Relaxed structures: P-4m2 AlGaAs2(100) [zincblende (110)] on P63mc InN(11-20)

3 cells of AlGaAs2(100) on 2 of InN(11-20), with [001] along [0001]; the film is strained by +2.3% and +0.9% in the plane and −0.7% along its normal. The learned potential PET-MAD placed the film on the substrate, for up to three pairs of terminations. DFT then relaxed up to 6 Å on each side of the interface, with the rest of the substrate held and the rest of the film rigid, and the same atoms of each slab alone.

The interface (18 Al, 36 As, 18 Ga, 52 In and 52 N atoms), relaxed in r2SCAN+rVV10:
176
Lattice="5.723 0 0 0 12.2644 0 0 0 60.48" pbc="T T F"
N 0.712 1.997 7.679
N 3.573 4.13 7.682
N 0.712 8.13 7.679
N 3.573 10.263 7.682
In 2.737 2.245 7.928
In 5.599 3.882 7.931
In 2.737 8.377 7.928
In 5.599 10.014 7.931
In 0.01 0.993 9.431
In 2.872 5.137 9.433
In 0.01 7.125 9.431
In 2.872 11.269 9.433
N 3.57 1.031 9.476
N 0.709 5.1 9.477
N 3.57 7.163 9.476
N 0.709 11.232 9.477
N 0.695 2.032 11.232
N 3.556 4.099 11.233
N 0.695 8.164 11.232
N 3.556 10.231 11.233
In 2.865 2.053 11.27
In 0.003 4.077 11.271
In 2.865 8.185 11.27
In 0.003 10.209 11.271
In 0.011 1.022 13.012
N 3.566 1.022 13.012
N 0.705 5.11 13.012
In 2.872 5.11 13.012
In 0.011 7.154 13.012
N 3.566 7.154 13.012
N 0.705 11.242 13.012
In 2.872 11.242 13.012
N 0.705 2.044 14.782
In 2.872 2.044 14.782
In 0.011 4.088 14.782
N 3.566 4.088 14.782
N 0.705 8.176 14.782
In 2.872 8.176 14.782
In 0.011 10.22 14.782
N 3.566 10.22 14.782
In 0.011 1.022 16.552
N 3.566 1.022 16.552
N 0.705 5.11 16.552
In 2.872 5.11 16.552
In 0.011 7.154 16.552
N 3.566 7.154 16.552
N 0.705 11.242 16.552
In 2.872 11.242 16.552
N 0.705 2.044 18.323
In 2.872 2.044 18.323
In 0.011 4.088 18.323
N 3.566 4.088 18.323
N 0.705 8.176 18.323
In 2.872 8.176 18.323
In 0.011 10.22 18.323
N 3.566 10.22 18.323
In 0.011 1.022 20.093
N 3.566 1.022 20.093
N 0.705 5.11 20.093
In 2.872 5.11 20.093
In 0.011 7.154 20.093
N 3.566 7.154 20.093
N 0.705 11.242 20.093
In 2.872 11.242 20.093
N 0.705 2.044 21.863
In 2.872 2.044 21.863
In 0.011 4.088 21.863
N 3.566 4.088 21.863
N 0.705 8.176 21.863
In 2.872 8.176 21.863
In 0.011 10.22 21.863
N 3.566 10.22 21.863
In 0.011 1.022 23.633
N 3.566 1.022 23.633
N 0.705 5.11 23.633
In 2.872 5.11 23.633
In 0.011 7.154 23.633
N 3.566 7.154 23.633
N 0.705 11.242 23.633
In 2.872 11.242 23.633
In 2.861 2.105 25.314
N 0.736 8.204 25.333
N 0.704 2.065 25.41
In 0.004 4.11 25.415
In 2.891 8.172 25.414
In 0.025 10.225 25.409
N 3.579 10.228 25.425
N 3.553 4.134 25.475
N 3.612 0.996 27.023
In 0.067 7.155 27.082
In 0.038 1.041 27.177
N 0.703 5.075 27.209
N 3.634 7.189 27.171
In 2.881 11.222 27.187
N 0.723 11.297 27.177
In 2.866 5.202 27.26
In 2.899 2.129 28.571
N 0.959 8.308 28.605
N 0.72 2.131 28.963
In 0.043 10.345 28.964
N 3.532 4.07 29.104
In 5.699 4.207 29.054
In 3.14 8.211 29.13
N 3.601 10.609 29.113
Al 0.157 7.772 30.176
Al 2.831 11.336 30.632
As 1.45 1.568 30.745
Al 2.8 3.981 30.832
As 1.022 5.625 31.002
As 1.107 9.78 31.317
Ga 5.477 1.599 32.807
As 3.969 7.763 32.779
As 3.995 11.874 32.783
As 4.103 3.685 32.869
Ga 5.409 5.783 33.066
Ga 5.305 9.798 33.162
As 1.179 1.627 34.825
Al 2.657 7.757 34.832
Al 2.596 11.873 34.846
Al 2.609 3.647 34.855
As 1.254 5.71 34.922
As 1.237 9.812 34.951
Ga 5.473 1.63 36.859
As 4.055 3.678 36.859
Ga 5.473 5.718 36.859
As 4.055 7.766 36.859
Ga 5.473 9.806 36.859
As 4.055 11.854 36.859
As 1.209 1.613 38.844
Al 2.61 3.659 38.844
As 1.209 5.701 38.844
Al 2.61 7.747 38.844
As 1.209 9.789 38.844
Al 2.61 11.835 38.844
Ga 5.473 1.63 40.829
As 4.055 3.678 40.829
Ga 5.473 5.718 40.829
As 4.055 7.766 40.829
Ga 5.473 9.806 40.829
As 4.055 11.854 40.829
As 1.209 1.613 42.813
Al 2.61 3.659 42.814
As 1.209 5.701 42.813
Al 2.61 7.747 42.814
As 1.209 9.789 42.813
Al 2.61 11.835 42.814
Ga 5.473 1.63 44.798
As 4.055 3.678 44.798
Ga 5.473 5.718 44.798
As 4.055 7.766 44.798
Ga 5.473 9.806 44.798
As 4.055 11.854 44.798
As 1.209 1.613 46.783
Al 2.61 3.659 46.783
As 1.209 5.701 46.783
Al 2.61 7.747 46.783
As 1.209 9.789 46.783
Al 2.61 11.835 46.783
Ga 5.459 1.616 48.748
Ga 5.459 5.704 48.748
Ga 5.459 9.792 48.748
As 4.03 3.661 48.786
As 4.03 7.749 48.786
As 4.03 11.837 48.786
As 1.221 1.613 50.735
As 1.221 5.701 50.735
As 1.221 9.789 50.735
Al 2.621 3.657 50.84
Al 2.621 7.745 50.84
Al 2.621 11.833 50.84
Ga 5.06 1.611 52.268
Ga 5.06 5.7 52.268
Ga 5.06 9.788 52.268
As 3.903 3.654 52.947
As 3.903 7.742 52.947
As 3.903 11.83 52.947

The strained slab of P-4m2 AlGaAs2(100) [zincblende (110)] alone (18 Al, 36 As and 18 Ga atoms), relaxed in r2SCAN+rVV10:
72
Lattice="5.723 0 0 0 12.2644 0 0 0 35.84" pbc="T T F"
As 1.165 1.62 6.799
As 1.165 5.708 6.798
As 1.165 9.796 6.798
Al 2.334 3.667 7.435
Al 2.333 7.755 7.435
Al 2.333 11.844 7.436
Ga 5.617 1.621 8.916
Ga 5.618 5.709 8.917
Ga 5.619 9.797 8.917
As 4.198 3.667 8.989
As 4.198 7.754 8.99
As 4.199 11.841 8.99
As 1.318 1.625 10.96
Al 2.73 3.669 10.981
As 1.318 5.713 10.962
Al 2.731 7.758 10.981
As 1.319 9.802 10.961
Al 2.731 11.845 10.981
Ga 5.604 1.623 12.955
As 4.185 3.671 12.955
Ga 5.604 5.712 12.955
As 4.185 7.76 12.955
Ga 5.604 9.8 12.955
As 4.185 11.848 12.955
As 1.339 1.606 14.939
Al 2.74 3.653 14.94
As 1.339 5.694 14.939
Al 2.74 7.741 14.94
As 1.339 9.782 14.939
Al 2.74 11.829 14.94
Ga 5.604 1.623 16.924
As 4.185 3.671 16.924
Ga 5.604 5.712 16.924
As 4.185 7.76 16.924
Ga 5.604 9.8 16.924
As 4.185 11.848 16.924
As 1.339 1.606 18.909
Al 2.74 3.653 18.909
As 1.339 5.694 18.909
Al 2.74 7.741 18.909
As 1.339 9.782 18.909
Al 2.74 11.829 18.909
Ga 5.604 1.623 20.894
As 4.185 3.671 20.894
Ga 5.604 5.712 20.894
As 4.185 7.76 20.894
Ga 5.604 9.8 20.894
As 4.185 11.848 20.894
As 1.339 1.606 22.878
Al 2.74 3.653 22.878
As 1.339 5.694 22.878
Al 2.74 7.741 22.878
As 1.339 9.782 22.878
Al 2.74 11.829 22.878
Ga 5.589 1.609 24.843
Ga 5.589 5.697 24.843
Ga 5.589 9.786 24.843
As 4.16 3.654 24.882
As 4.16 7.742 24.882
As 4.16 11.83 24.882
As 1.351 1.606 26.83
As 1.351 5.694 26.83
As 1.351 9.782 26.83
Al 2.751 3.65 26.936
Al 2.751 7.738 26.936
Al 2.751 11.826 26.936
Ga 5.191 1.605 28.363
Ga 5.191 5.693 28.363
Ga 5.191 9.781 28.363
As 4.033 3.647 29.043
As 4.033 7.735 29.043
As 4.033 11.823 29.043

The interface (18 Al, 36 As, 18 Ga, 52 In and 52 N atoms), relaxed in r2SCAN+rVV10:
176
Lattice="5.723 0 0 0 12.2644 0 0 0 60.48" pbc="T T F"
N 0.712 1.997 7.585
N 3.573 4.13 7.588
N 0.712 8.13 7.585
N 3.573 10.263 7.588
In 2.737 2.245 7.835
In 5.599 3.882 7.838
In 2.737 8.377 7.835
In 5.599 10.014 7.838
In 0.01 0.993 9.338
In 2.872 5.137 9.34
In 0.01 7.125 9.338
In 2.872 11.269 9.34
N 3.57 1.031 9.383
N 0.709 5.1 9.383
N 3.57 7.163 9.383
N 0.709 11.232 9.383
N 0.695 2.032 11.139
N 3.556 4.099 11.14
N 0.695 8.164 11.139
N 3.556 10.231 11.14
In 2.865 2.053 11.177
In 0.003 4.077 11.178
In 2.865 8.185 11.177
In 0.003 10.209 11.178
In 0.011 1.022 12.919
N 3.566 1.022 12.919
N 0.705 5.11 12.919
In 2.872 5.11 12.919
In 0.011 7.154 12.919
N 3.566 7.154 12.919
N 0.705 11.242 12.919
In 2.872 11.242 12.919
N 0.705 2.044 14.689
In 2.872 2.044 14.689
In 0.011 4.088 14.689
N 3.566 4.088 14.689
N 0.705 8.176 14.689
In 2.872 8.176 14.689
In 0.011 10.22 14.689
N 3.566 10.22 14.689
In 0.011 1.022 16.459
N 3.566 1.022 16.459
N 0.705 5.11 16.459
In 2.872 5.11 16.459
In 0.011 7.154 16.459
N 3.566 7.154 16.459
N 0.705 11.242 16.459
In 2.872 11.242 16.459
N 0.705 2.044 18.229
In 2.872 2.044 18.229
In 0.011 4.088 18.229
N 3.566 4.088 18.229
N 0.705 8.176 18.229
In 2.872 8.176 18.229
In 0.011 10.22 18.229
N 3.566 10.22 18.229
In 0.011 1.022 19.999
N 3.566 1.022 19.999
N 0.705 5.11 19.999
In 2.872 5.11 19.999
In 0.011 7.154 19.999
N 3.566 7.154 19.999
N 0.705 11.242 19.999
In 2.872 11.242 19.999
N 0.705 2.044 21.77
In 2.872 2.044 21.77
In 0.011 4.088 21.77
N 3.566 4.088 21.77
N 0.705 8.176 21.77
In 2.872 8.176 21.77
In 0.011 10.22 21.77
N 3.566 10.22 21.77
In 0.011 1.022 23.54
N 3.566 1.022 23.54
N 0.705 5.11 23.54
In 2.872 5.11 23.54
In 0.011 7.154 23.54
N 3.566 7.154 23.54
N 0.705 11.242 23.54
In 2.872 11.242 23.54
N 0.726 8.203 25.223
N 0.69 2.028 25.344
In 2.856 2.066 25.288
In 0.002 4.064 25.265
N 3.564 4.096 25.349
In 2.874 8.175 25.322
In 0.015 10.223 25.307
N 3.566 10.238 25.337
N 0.776 5.057 27.001
In 0.05 7.117 26.973
N 3.633 7.143 27.047
In 5.686 1.036 27.116
N 3.529 1.053 27.086
N 0.697 11.32 27.065
In 2.852 11.252 27.101
In 2.929 5.137 27.157
N 0.919 8.24 28.433
In 0.073 10.091 28.704
In 2.806 2.007 28.813
In 0.086 4.185 28.765
In 2.915 8.186 28.885
N 3.586 10.471 28.933
N 0.638 2.039 29.03
N 3.573 3.982 28.967
As 5.268 1.518 30.591
Ga 3.886 11.276 30.651
Ga 3.955 3.887 30.924
Ga 4.285 7.65 30.94
As 5.665 5.614 30.972
As 5.61 9.702 31.263
Al 1.088 1.471 32.691
As 2.632 11.796 32.745
As 2.534 3.498 32.842
As 2.749 7.61 32.922
Al 1.3 5.618 32.959
Al 1.4 9.675 33.055
As 5.518 1.501 34.791
Ga 4.08 3.513 34.815
Ga 4.096 11.75 34.794
As 5.499 5.563 34.87
Ga 4.141 7.623 34.886
As 5.512 9.694 34.9
Al 1.248 1.498 36.828
As 2.649 3.54 36.828
Al 1.248 5.586 36.828
As 2.649 7.628 36.828
Al 1.248 9.674 36.828
As 2.649 11.716 36.828
As 5.526 1.517 38.813
Ga 4.107 3.557 38.813
As 5.526 5.605 38.813
Ga 4.107 7.645 38.813
As 5.526 9.693 38.813
Ga 4.107 11.733 38.813
Al 1.248 1.498 40.798
As 2.649 3.54 40.797
Al 1.248 5.586 40.798
As 2.649 7.628 40.797
Al 1.248 9.674 40.798
As 2.649 11.716 40.797
As 5.526 1.517 42.782
Ga 4.107 3.557 42.782
As 5.526 5.605 42.782
Ga 4.107 7.645 42.782
As 5.526 9.693 42.782
Ga 4.107 11.733 42.782
Al 1.248 1.498 44.767
As 2.649 3.54 44.767
Al 1.248 5.586 44.767
As 2.649 7.628 44.767
Al 1.248 9.674 44.767
As 2.649 11.716 44.767
As 5.526 1.517 46.752
Ga 4.107 3.557 46.752
As 5.526 5.605 46.752
Ga 4.107 7.645 46.752
As 5.526 9.693 46.752
Ga 4.107 11.733 46.752
Al 1.259 1.515 48.726
As 2.672 3.559 48.747
Al 1.259 5.603 48.726
As 2.672 7.648 48.747
Al 1.259 9.691 48.726
As 2.672 11.736 48.747
As 5.51 1.511 50.717
As 5.51 5.599 50.717
As 5.51 9.688 50.717
Ga 4.091 3.555 50.792
Ga 4.091 7.643 50.792
Ga 4.091 11.731 50.792
Al 1.651 1.513 52.273
Al 1.651 5.601 52.273
Al 1.651 9.689 52.273
As 2.818 3.554 52.91
As 2.818 7.642 52.91
As 2.818 11.73 52.91

The strained slab of P-4m2 AlGaAs2(100) [zincblende (110)] alone (18 Al, 36 As and 18 Ga atoms), relaxed in r2SCAN+rVV10:
72
Lattice="5.723 0 0 0 12.2644 0 0 0 35.84" pbc="T T F"
As 5.659 1.492 6.802
As 5.659 5.581 6.801
As 5.66 9.668 6.8
Ga 4.508 3.536 7.482
Ga 4.507 7.625 7.482
Ga 4.507 11.712 7.481
Al 1.22 1.492 8.906
Al 1.22 5.58 8.907
Al 1.22 9.668 8.906
As 2.623 3.536 9.004
As 2.623 7.624 9.004
As 2.623 11.712 9.004
As 5.533 1.492 10.955
Ga 4.11 3.536 10.993
As 5.533 5.58 10.955
Ga 4.11 7.624 10.993
As 5.533 9.668 10.954
Ga 4.11 11.712 10.993
Al 1.239 1.49 12.959
As 2.64 3.531 12.958
Al 1.239 5.578 12.959
As 2.64 7.619 12.958
Al 1.239 9.666 12.959
As 2.64 11.707 12.958
As 5.517 1.508 14.943
Ga 4.099 3.549 14.943
As 5.517 5.596 14.943
Ga 4.099 7.637 14.943
As 5.517 9.685 14.943
Ga 4.099 11.725 14.943
Al 1.239 1.49 16.928
As 2.64 3.531 16.927
Al 1.239 5.578 16.928
As 2.64 7.619 16.927
Al 1.239 9.666 16.928
As 2.64 11.707 16.927
As 5.517 1.508 18.912
Ga 4.099 3.549 18.912
As 5.517 5.596 18.912
Ga 4.099 7.637 18.912
As 5.517 9.685 18.912
Ga 4.099 11.725 18.912
Al 1.239 1.49 20.897
As 2.64 3.531 20.897
Al 1.239 5.578 20.897
As 2.64 7.619 20.897
Al 1.239 9.666 20.897
As 2.64 11.707 20.897
As 5.517 1.508 22.882
Ga 4.099 3.549 22.882
As 5.517 5.596 22.882
Ga 4.099 7.637 22.882
As 5.517 9.685 22.882
Ga 4.099 11.725 22.882
Al 1.25 1.506 24.856
As 2.663 3.551 24.877
Al 1.25 5.595 24.856
As 2.663 7.639 24.877
Al 1.25 9.683 24.856
As 2.663 11.727 24.877
As 5.502 1.503 26.847
As 5.502 5.591 26.847
As 5.502 9.679 26.847
Ga 4.083 3.546 26.922
Ga 4.083 7.635 26.922
Ga 4.083 11.723 26.922
Al 1.642 1.504 28.403
Al 1.642 5.592 28.403
Al 1.642 9.68 28.403
As 2.81 3.545 29.04
As 2.81 7.633 29.04
As 2.81 11.722 29.04
